Relaxed structures from a DFT study of these cases:
- MoCl5 adsorbed on a full inhibitor layer of aniline (bound by aniline → C6H6N* + ½ H2; 2.0 per nm²), less one molecule per cell, on bare W(110)
- the reaction MoCl5 → MoCl4* + Cl* at a full inhibitor layer of aniline (bound by aniline → C6H6N* + ½ H2; 2.0 per nm²), less one molecule per cell, on bare W(110)
- the reaction MoCl5 → MoCl4* + Cl* at a full inhibitor layer of aniline (bound by aniline → C6H6N* + ½ H2; 2.0 per nm²) on bare W(110)
- MoCl5 adsorbed on a full inhibitor layer of aniline (bound by aniline → C6H6N* + ½ H2; 2.0 per nm²) on bare W(110)

They can include metastable forms and reference structures, such as a clean host or a free molecule. Learned potentials proposed many of the starting structures, and made any amorphous part.

A slab (C18Cl5H18MoN3W84, net moment 2.9 μB), relaxed in r2SCAN+rVV10 with the first 42 atoms held:
129
Lattice="12.9382 0 0 -5.9863 11.47 0 0 0 25" pbc="T T F"
W 3.862 0.273 6
W 11.586 0.819 6
W 6.373 1.365 6
W 1.159 1.912 6
W 8.883 2.458 6
W 3.669 3.004 6
W -1.545 3.55 6
W 6.179 4.096 6
W 0.965 4.643 6
W 8.69 5.189 6
W 3.476 5.735 6
W -1.738 6.281 6
W 5.986 6.827 6
W 0.772 7.374 6
W 8.497 7.92 6
W 3.283 8.466 6
W -1.931 9.012 6
W 5.793 9.558 6
W 0.579 10.104 6
W -4.635 10.651 6
W 3.09 11.197 6
W 0 0 8.235
W 7.724 0.546 8.235
W 2.51 1.092 8.235
W 10.235 1.639 8.235
W 5.021 2.185 8.235
W -0.193 2.731 8.235
W 7.531 3.277 8.235
W 2.317 3.823 8.235
W 10.042 4.37 8.235
W 4.828 4.916 8.235
W -0.386 5.462 8.235
W 7.338 6.008 8.235
W 2.124 6.554 8.235
W -3.09 7.101 8.235
W 4.635 7.647 8.235
W -0.579 8.193 8.235
W 7.145 8.739 8.235
W 1.931 9.285 8.235
W -3.283 9.832 8.235
W 4.441 10.378 8.235
W -0.772 10.924 8.235
W 8.865 2.468 10.441
W 6.183 4.087 10.45
W 0.942 4.629 10.448
W -1.712 6.272 10.447
W 8.485 7.95 10.443
W 3.849 0.259 10.512
W 11.586 0.828 10.475
W 6.366 1.336 10.458
W 1.169 1.905 10.503
W 3.686 3.004 10.507
W -1.566 3.545 10.479
W 8.695 5.213 10.455
W 3.476 5.726 10.477
W 5.969 6.82 10.478
W 0.783 7.392 10.46
W 3.301 8.482 10.47
W -1.944 9.009 10.493
W 5.794 9.581 10.487
W 0.575 10.093 10.48
W -4.637 10.666 10.478
W 3.094 11.194 10.481
W 7.498 3.292 12.52
W 7.689 0.563 12.606
W -0.424 5.454 12.638
W 7.38 5.973 12.641
W 2.162 6.567 12.575
W -3.089 7.011 12.598
W 4.708 7.632 12.633
W 7.173 8.721 12.591
W 0.021 0.021 12.746
W 2.536 1.054 12.725
W 10.156 1.652 12.686
W 4.977 2.202 12.655
W -0.194 2.751 12.749
W 2.225 3.919 12.709
W 10.078 4.374 12.715
W -0.499 8.162 12.663
W 2.002 9.238 12.705
W 4.49 10.384 12.683
W -0.732 10.847 12.67
W 4.966 4.915 12.796
W -3.268 9.87 12.816
N 3.713 1.821 14.39
N 9.945 3.061 14.435
N -0.552 6.895 14.389
C 8.645 7.125 14.507
C 3.745 3.224 14.637
C 2.613 5.417 14.578
C 3.992 6.033 14.596
C -1.848 7.447 14.588
C -4.451 8.608 14.588
C 10.94 2.106 14.723
C -2.972 6.549 14.728
Cl 6.441 0.337 14.806
C 10.471 0.728 14.798
C 2.508 3.961 14.824
C 5.499 11.146 14.761
C 0.327 1.409 14.913
C -0.609 2.512 14.905
H 9.079 2.851 14.926
H 7.808 6.513 14.885
H 4.039 7.084 14.924
C -2.016 8.873 14.864
C 12.869 0.038 14.971
C 5.02 3.827 14.953
H 7.517 8.935 14.991
C -3.319 9.425 15.005
H 4.1 1.246 15.141
C 5.11 5.232 15.051
H 1.855 5.983 15.128
H 0.106 7.126 15.135
H -2.83 5.585 15.205
Cl 2.37 9.138 15.18
H 5.215 10.168 15.158
H 9.552 0.528 15.341
H 1.334 1.612 15.257
H 5.829 3.196 15.307
H -1.208 9.412 15.345
H -0.407 3.381 15.523
H 5.962 5.701 15.52
H -5.388 10.817 15.46
H 1.792 3.599 15.554
H -3.435 10.285 15.652
Mo 0.664 10.166 16.687
Cl -1.332 11.174 17.466
Cl 8.246 0.091 17.615
Cl 0.296 8.064 17.637

A slab (C18Cl5H18MoN3W84, net moment 2.2 μB), relaxed in r2SCAN+rVV10 with the first 42 atoms held:
129
Lattice="12.9382 0 0 -5.9863 11.47 0 0 0 25" pbc="T T F"
W 3.862 0.273 6
W 11.586 0.819 6
W 6.373 1.365 6
W 1.159 1.912 6
W 8.883 2.458 6
W 3.669 3.004 6
W -1.545 3.55 6
W 6.179 4.096 6
W 0.965 4.643 6
W 8.69 5.189 6
W 3.476 5.735 6
W -1.738 6.281 6
W 5.986 6.827 6
W 0.772 7.374 6
W 8.497 7.92 6
W 3.283 8.466 6
W -1.931 9.012 6
W 5.793 9.558 6
W 0.579 10.104 6
W -4.635 10.651 6
W 3.09 11.197 6
W 0 0 8.235
W 7.724 0.546 8.235
W 2.51 1.092 8.235
W 10.235 1.639 8.235
W 5.021 2.185 8.235
W -0.193 2.731 8.235
W 7.531 3.277 8.235
W 2.317 3.823 8.235
W 10.042 4.37 8.235
W 4.828 4.916 8.235
W -0.386 5.462 8.235
W 7.338 6.008 8.235
W 2.124 6.554 8.235
W -3.09 7.101 8.235
W 4.635 7.647 8.235
W -0.579 8.193 8.235
W 7.145 8.739 8.235
W 1.931 9.285 8.235
W -3.283 9.832 8.235
W 4.441 10.378 8.235
W -0.772 10.924 8.235
W 6.373 1.339 10.447
W 8.872 2.477 10.436
W 3.842 0.263 10.494
W 11.579 0.832 10.467
W 1.162 1.907 10.484
W 3.688 3.002 10.493
W -1.553 3.561 10.484
W 6.197 4.079 10.453
W 0.944 4.634 10.457
W 8.709 5.231 10.478
W 3.475 5.72 10.469
W -1.716 6.292 10.457
W 5.978 6.818 10.479
W 0.788 7.377 10.476
W 8.497 7.947 10.482
W 3.292 8.47 10.465
W -1.947 8.99 10.484
W 5.786 9.573 10.473
W 0.566 10.086 10.467
W -4.65 10.661 10.482
W 3.077 11.192 10.473
W 7.509 3.265 12.51
W 7.683 0.516 12.604
W 10.128 1.659 12.645
W 2.154 6.555 12.578
W 4.71 7.617 12.629
W 7.123 8.716 12.607
W 4.448 10.354 12.642
W -0.753 10.928 12.577
W 12.895 0.033 12.744
W 2.512 1.081 12.697
W 4.991 2.16 12.711
W -0.182 2.718 12.747
W 2.267 3.873 12.677
W 10.1 4.415 12.675
W 5.005 4.91 12.741
W -0.394 5.423 12.703
W 7.422 5.996 12.666
W -0.514 8.178 12.662
W 1.998 9.272 12.726
W -3.056 7.066 12.754
W -3.309 9.898 12.798
N 3.724 1.709 14.446
N 9.841 3.173 14.396
C 2.839 5.339 14.499
C 4.202 5.941 14.577
C 8.299 8.864 14.59
C 10.728 2.143 14.745
C 3.831 3.105 14.683
C 5.175 11.187 14.704
C 10.193 0.807 14.802
H 8.938 3.042 14.847
C 2.636 3.911 14.796
C 8.713 7.449 14.761
N -0.551 8.281 14.82
C -1.956 8.358 14.773
H 7.216 9.027 14.78
C 0.103 1.339 14.912
C -0.794 2.465 14.874
C 5.141 3.678 14.883
H 4.242 6.982 14.937
H -0.196 9.243 14.851
C 6.576 11.461 14.947
C 5.316 5.098 14.958
H 2.07 5.964 14.958
C -2.824 7.223 14.956
C -2.414 9.72 14.957
C -3.784 9.951 15.021
H 4.848 10.203 15.068
H 4.16 1.123 15.153
H 5.951 3.031 15.207
Cl -0.171 5.517 15.222
Cl 2.256 8.779 15.164
H 9.23 0.611 15.265
H 1.096 1.517 15.311
H 8.025 6.781 15.277
H 6.193 5.512 15.438
H -2.462 6.333 15.444
H -1.708 10.406 15.418
H -4.143 10.872 15.444
H -0.548 3.331 15.476
H 1.878 3.626 15.518
H 7.097 10.75 15.563
Mo 0.327 7.622 16.614
Cl 2.077 6.482 17.597
Cl 0.216 9.747 17.561
Cl -1.407 6.902 17.947

A slab (C18Cl5H18MoN3W84), relaxed in r2SCAN+rVV10 with the first 42 atoms held:
129
Lattice="12.9382 0 0 -5.9863 11.47 0 0 0 25" pbc="T T F"
W 3.862 0.273 6
W 11.586 0.819 6
W 6.373 1.365 6
W 1.159 1.912 6
W 8.883 2.458 6
W 3.669 3.004 6
W -1.545 3.55 6
W 6.179 4.096 6
W 0.965 4.643 6
W 8.69 5.189 6
W 3.476 5.735 6
W -1.738 6.281 6
W 5.986 6.827 6
W 0.772 7.374 6
W 8.497 7.92 6
W 3.283 8.466 6
W -1.931 9.012 6
W 5.793 9.558 6
W 0.579 10.104 6
W -4.635 10.651 6
W 3.09 11.197 6
W 0 0 8.235
W 7.724 0.546 8.235
W 2.51 1.092 8.235
W 10.235 1.639 8.235
W 5.021 2.185 8.235
W -0.193 2.731 8.235
W 7.531 3.277 8.235
W 2.317 3.823 8.235
W 10.042 4.37 8.235
W 4.828 4.916 8.235
W -0.386 5.462 8.235
W 7.338 6.008 8.235
W 2.124 6.554 8.235
W -3.09 7.101 8.235
W 4.635 7.647 8.235
W -0.579 8.193 8.235
W 7.145 8.739 8.235
W 1.931 9.285 8.235
W -3.283 9.832 8.235
W 4.441 10.378 8.235
W -0.772 10.924 8.235
W 6.18 4.089 10.434
W 0.94 4.641 10.442
W 8.692 5.2 10.443
W 8.484 7.94 10.437
W 3.855 0.289 10.472
W 11.599 0.807 10.481
W 6.387 1.331 10.453
W 1.175 1.91 10.504
W 8.878 2.462 10.458
W 3.686 3.007 10.468
W -1.563 3.544 10.472
W 3.462 5.738 10.454
W -1.738 6.274 10.492
W 5.963 6.82 10.463
W 0.761 7.38 10.477
W 3.306 8.477 10.487
W -1.939 9.019 10.479
W 5.8 9.564 10.505
W 0.582 10.09 10.466
W -4.622 10.67 10.471
W 3.11 11.18 10.503
W 7.524 3.335 12.543
W 5.035 2.168 12.627
W 7.358 5.97 12.602
W 2.159 6.54 12.644
W -3.152 7.11 12.609
W 7.166 8.716 12.588
W -3.273 9.81 12.627
W 7.613 0.518 12.721
W 2.577 1.147 12.693
W 10.204 1.608 12.662
W -0.193 2.752 12.722
W 2.24 3.903 12.682
W 10.056 4.355 12.746
W 4.856 4.887 12.674
W -0.438 5.46 12.684
W 4.671 7.583 12.652
W 1.936 9.254 12.666
W -0.772 10.899 12.671
W -5.912 11.435 12.728
W -0.564 8.161 12.768
W 4.441 10.431 12.833
N 3.913 2.161 14.381
N 10.113 2.918 14.394
C -3.131 6.041 14.51
N -0.801 6.672 14.463
C 11.2 2.039 14.58
Cl 7.21 2.157 14.649
C 3.752 3.591 14.556
H 7.668 5.715 14.613
C 8.436 6.556 14.646
C 10.732 0.636 14.739
Mo 0.541 9.998 14.736
C 0.582 1.358 14.769
C 2.379 3.995 14.811
H 9.985 4.972 14.765
C 2.106 5.423 14.751
C 4.536 5.923 14.833
C 3.161 6.409 14.809
Cl -2.097 10.484 14.799
C -0.376 2.472 14.858
C 4.831 4.516 14.868
Cl 3.058 9.687 14.888
C 5.779 11.085 14.863
H 9.317 2.706 14.993
C -2.071 6.901 15.012
C -5.791 11.465 14.969
H 1.602 1.571 15.077
H -0.083 7.01 15.12
H 4.245 1.638 15.194
H 1.181 5.708 15.232
H 5.755 4.156 15.297
H 5.288 6.581 15.258
H 5.526 10.138 15.325
H 9.853 0.531 15.373
H 2.935 7.3 15.38
H -5.069 10.765 15.37
H 1.805 3.389 15.499
H -0.212 3.276 15.568
C 8.176 7.551 15.642
H 7.151 7.844 15.847
C -2.376 7.764 16.065
C -3.714 8.06 16.377
Cl 0.845 8.255 16.502
Cl 6.303 0.041 16.599
H -1.577 8.25 16.607
H -3.911 8.765 17.176

A slab (C12Cl5H12MoN2W84, net moment 0.8 μB), relaxed in r2SCAN+rVV10 with the first 42 atoms held:
116
Lattice="12.9382 0 0 -5.9863 11.47 0 0 0 25" pbc="T T F"
W 3.862 0.273 6
W 11.586 0.819 6
W 6.373 1.365 6
W 1.159 1.912 6
W 8.883 2.458 6
W 3.669 3.004 6
W -1.545 3.55 6
W 6.179 4.096 6
W 0.965 4.643 6
W 8.69 5.189 6
W 3.476 5.735 6
W -1.738 6.281 6
W 5.986 6.827 6
W 0.772 7.374 6
W 8.497 7.92 6
W 3.283 8.466 6
W -1.931 9.012 6
W 5.793 9.558 6
W 0.579 10.104 6
W -4.635 10.651 6
W 3.09 11.197 6
W 0 0 8.235
W 7.724 0.546 8.235
W 2.51 1.092 8.235
W 10.235 1.639 8.235
W 5.021 2.185 8.235
W -0.193 2.731 8.235
W 7.531 3.277 8.235
W 2.317 3.823 8.235
W 10.042 4.37 8.235
W 4.828 4.916 8.235
W -0.386 5.462 8.235
W 7.338 6.008 8.235
W 2.124 6.554 8.235
W -3.09 7.101 8.235
W 4.635 7.647 8.235
W -0.579 8.193 8.235
W 7.145 8.739 8.235
W 1.931 9.285 8.235
W -3.283 9.832 8.235
W 4.441 10.378 8.235
W -0.772 10.924 8.235
W 3.842 0.291 10.449
W 6.372 1.334 10.444
W 0.936 4.639 10.444
W 11.588 0.819 10.475
W 1.161 1.913 10.5
W 8.863 2.457 10.452
W 3.679 3.016 10.5
W -1.577 3.538 10.472
W 6.181 4.077 10.451
W 8.698 5.199 10.465
W 3.464 5.733 10.467
W -1.738 6.28 10.468
W 5.975 6.818 10.48
W 0.778 7.41 10.461
W 8.499 7.916 10.482
W 3.302 8.477 10.479
W -1.935 9.013 10.482
W 5.798 9.57 10.49
W 0.591 10.093 10.47
W -4.629 10.651 10.486
W 3.084 11.19 10.499
W 7.484 3.261 12.516
W 4.999 2.158 12.644
W -0.428 5.442 12.561
W 7.357 5.955 12.623
W 2.11 6.569 12.592
W 4.711 7.624 12.635
W 7.161 8.645 12.637
W -3.234 9.893 12.64
W -0.768 10.865 12.624
W 0.052 0.004 12.729
W 7.637 0.543 12.719
W 2.552 1.067 12.697
W 10.173 1.629 12.662
W -0.187 2.74 12.746
W 2.212 3.934 12.719
W 10.077 4.392 12.73
W -3.104 7.055 12.66
W -0.538 8.17 12.726
W 2.017 9.263 12.726
W 4.51 10.395 12.718
W 4.946 4.88 12.774
N 3.757 1.866 14.36
N 10.003 3.012 14.404
C 4.044 6.059 14.549
C 11.035 2.069 14.647
C 3.794 3.27 14.624
C 2.658 5.456 14.57
Cl -4.031 8.546 14.55
C 10.585 0.67 14.739
C 5.631 11.099 14.738
C 2.549 3.998 14.823
H 4.11 7.123 14.847
C 0.42 1.389 14.925
C -0.526 2.484 14.899
C 5.071 3.865 14.939
Mo 0.152 10.216 14.891
C 0.056 0.014 14.963
H 9.175 2.822 14.962
C 5.183 5.272 14.995
H 4.102 1.255 15.108
H 1.893 6.043 15.095
H 5.361 10.124 15.147
Cl 7.327 0.88 15.23
Cl -0.69 7.946 15.195
Cl 2.345 9.222 15.168
H 9.687 0.477 15.315
H 1.428 1.611 15.255
H 5.886 3.225 15.261
H 6.061 5.756 15.408
H -5.23 10.778 15.39
H -0.349 3.357 15.518
H 1.851 3.638 15.573
Cl -1.514 10.952 16.381

A slab (C12Cl5H12MoN2W84, net moment 0.8 μB), relaxed in r2SCAN+rVV10 with the first 42 atoms held:
116
Lattice="12.9382 0 0 -5.9863 11.47 0 0 0 25" pbc="T T F"
W 3.862 0.273 6
W 11.586 0.819 6
W 6.373 1.365 6
W 1.159 1.912 6
W 8.883 2.458 6
W 3.669 3.004 6
W -1.545 3.55 6
W 6.179 4.096 6
W 0.965 4.643 6
W 8.69 5.189 6
W 3.476 5.735 6
W -1.738 6.281 6
W 5.986 6.827 6
W 0.772 7.374 6
W 8.497 7.92 6
W 3.283 8.466 6
W -1.931 9.012 6
W 5.793 9.558 6
W 0.579 10.104 6
W -4.635 10.651 6
W 3.09 11.197 6
W 0 0 8.235
W 7.724 0.546 8.235
W 2.51 1.092 8.235
W 10.235 1.639 8.235
W 5.021 2.185 8.235
W -0.193 2.731 8.235
W 7.531 3.277 8.235
W 2.317 3.823 8.235
W 10.042 4.37 8.235
W 4.828 4.916 8.235
W -0.386 5.462 8.235
W 7.338 6.008 8.235
W 2.124 6.554 8.235
W -3.09 7.101 8.235
W 4.635 7.647 8.235
W -0.579 8.193 8.235
W 7.145 8.739 8.235
W 1.931 9.285 8.235
W -3.283 9.832 8.235
W 4.441 10.378 8.235
W -0.772 10.924 8.235
W 6.365 1.333 10.446
W 0.933 4.639 10.447
W 3.836 0.29 10.46
W 11.584 0.817 10.478
W 1.16 1.915 10.505
W 8.857 2.458 10.46
W 3.678 3.02 10.49
W -1.577 3.535 10.469
W 6.182 4.084 10.456
W 8.696 5.197 10.464
W 3.471 5.736 10.465
W -1.742 6.278 10.469
W 5.979 6.816 10.481
W 0.788 7.409 10.457
W 8.507 7.925 10.475
W 3.309 8.48 10.473
W -1.936 9.017 10.469
W 5.805 9.571 10.489
W 0.581 10.095 10.472
W -4.626 10.661 10.473
W 3.08 11.181 10.508
W 7.483 3.271 12.518
W 5 2.176 12.633
W -0.43 5.422 12.57
W 7.399 6.007 12.639
W 2.124 6.57 12.579
W -3.073 7.077 12.63
W 4.707 7.633 12.622
W 7.191 8.683 12.61
W -0.797 10.884 12.622
W 7.603 0.516 12.731
W 2.536 1.117 12.663
W 10.17 1.629 12.658
W 2.226 3.939 12.72
W 10.08 4.372 12.733
W -0.52 8.157 12.693
W -3.264 9.79 12.665
W 4.505 10.399 12.736
W -5.913 11.452 12.732
W -0.194 2.733 12.75
W 4.957 4.891 12.771
W 2.017 9.258 12.757
N 3.794 1.91 14.362
N 10.02 2.991 14.408
C 4.051 6.091 14.539
C 11.057 2.046 14.629
C 3.828 3.316 14.608
C 2.668 5.479 14.568
C 10.6 0.642 14.731
C 2.573 4.024 14.824
H 4.11 7.157 14.83
C 5.644 11.076 14.764
C 0.444 1.355 14.912
C -0.504 2.455 14.897
C 5.098 3.917 14.947
Mo 0.277 10.032 14.883
Cl -2.256 10.452 14.897
H 9.2 2.801 14.979
C 5.195 5.321 14.998
C -5.92 11.454 14.978
H 4.14 1.324 15.121
H 1.904 6.064 15.096
Cl -0.584 7.742 15.119
Cl 7.312 0.822 15.183
H 1.452 1.579 15.241
Cl 2.525 9.206 15.189
H 5.369 10.104 15.174
H 9.702 0.464 15.315
H 5.914 3.282 15.275
H 6.067 5.82 15.405
H -5.221 10.741 15.393
H -0.331 3.314 15.537
H 1.891 3.654 15.584
Cl -0.028 10.204 17.266

A slab (C12Cl5H12MoN2W84), relaxed in r2SCAN+rVV10 with the first 42 atoms held:
116
Lattice="12.9382 0 0 -5.9863 11.47 0 0 0 25" pbc="T T F"
W 3.862 0.273 6
W 11.586 0.819 6
W 6.373 1.365 6
W 1.159 1.912 6
W 8.883 2.458 6
W 3.669 3.004 6
W -1.545 3.55 6
W 6.179 4.096 6
W 0.965 4.643 6
W 8.69 5.189 6
W 3.476 5.735 6
W -1.738 6.281 6
W 5.986 6.827 6
W 0.772 7.374 6
W 8.497 7.92 6
W 3.283 8.466 6
W -1.931 9.012 6
W 5.793 9.558 6
W 0.579 10.104 6
W -4.635 10.651 6
W 3.09 11.197 6
W 0 0 8.235
W 7.724 0.546 8.235
W 2.51 1.092 8.235
W 10.235 1.639 8.235
W 5.021 2.185 8.235
W -0.193 2.731 8.235
W 7.531 3.277 8.235
W 2.317 3.823 8.235
W 10.042 4.37 8.235
W 4.828 4.916 8.235
W -0.386 5.462 8.235
W 7.338 6.008 8.235
W 2.124 6.554 8.235
W -3.09 7.101 8.235
W 4.635 7.647 8.235
W -0.579 8.193 8.235
W 7.145 8.739 8.235
W 1.931 9.285 8.235
W -3.283 9.832 8.235
W 4.441 10.378 8.235
W -0.772 10.924 8.235
W 6.363 1.337 10.446
W 0.939 4.631 10.436
W 3.84 0.284 10.46
W 11.586 0.812 10.49
W 1.161 1.912 10.5
W 8.863 2.462 10.46
W 3.678 3.015 10.485
W -1.579 3.542 10.466
W 6.179 4.087 10.454
W 8.69 5.211 10.465
W 3.466 5.73 10.465
W -1.747 6.277 10.473
W 5.975 6.816 10.481
W 0.78 7.397 10.459
W 8.496 7.932 10.459
W 3.319 8.48 10.464
W -1.943 9.012 10.485
W 5.806 9.578 10.49
W 0.582 10.101 10.465
W -4.627 10.661 10.48
W 3.099 11.188 10.512
W 7.486 3.28 12.524
W 4.994 2.174 12.631
W -0.444 5.422 12.585
W 7.404 6.001 12.627
W 2.119 6.551 12.584
W 4.703 7.615 12.601
W 7.193 8.688 12.598
W -0.804 10.905 12.641
W 7.609 0.556 12.695
W 2.538 1.102 12.666
W 10.177 1.618 12.686
W -0.204 2.748 12.733
W 2.24 3.938 12.718
W 10.039 4.322 12.725
W -3.071 7.075 12.671
W -0.508 8.209 12.67
W 1.979 9.232 12.686
W -3.256 9.796 12.669
W -5.923 11.443 12.74
W 4.949 4.884 12.776
W 4.461 10.424 12.832
N 3.791 1.877 14.367
N 10.065 3.003 14.428
Cl -1.393 6.768 14.542
C 11.136 2.083 14.612
C 3.816 3.286 14.613
C 2.652 5.453 14.58
C 4.029 6.073 14.569
Mo 0.61 9.94 14.729
C 10.689 0.672 14.761
C 0.53 1.42 14.835
C 2.561 3.994 14.824
C -0.434 2.513 14.881
C 5.086 3.893 14.946
H 4.077 7.128 14.877
Cl 3.102 9.513 14.948
Cl -1.928 10.292 14.935
C 5.748 11.124 14.853
C 0.163 0.05 14.985
H 9.268 2.795 15.024
C 5.173 5.299 15.013
H 4.157 1.289 15.115
H 1.545 1.651 15.132
H 1.884 6.03 15.111
Cl 7.265 0.787 15.235
H 5.907 3.263 15.269
H 5.508 10.175 15.319
H 9.807 0.528 15.38
H 6.047 5.795 15.416
H -5.101 10.826 15.394
H -0.26 3.359 15.537
H 1.872 3.625 15.577
Cl 0.459 8.524 16.601
